Relaxed crystal structures

Y2NiAl4Si2 (I4/mmm), relaxed in r2SCAN:
{"group": "I4/mmm", "cell": {"a": 4.094, "c": 19.226}, "sites": [["Y", "4e", 0, 0, 0.1876], ["Ni", "2a", 0, 0, 0], ["Al", "8g", 0, 0.5, 0.0678], ["Si", "4e", 0, 0, 0.3407]]}
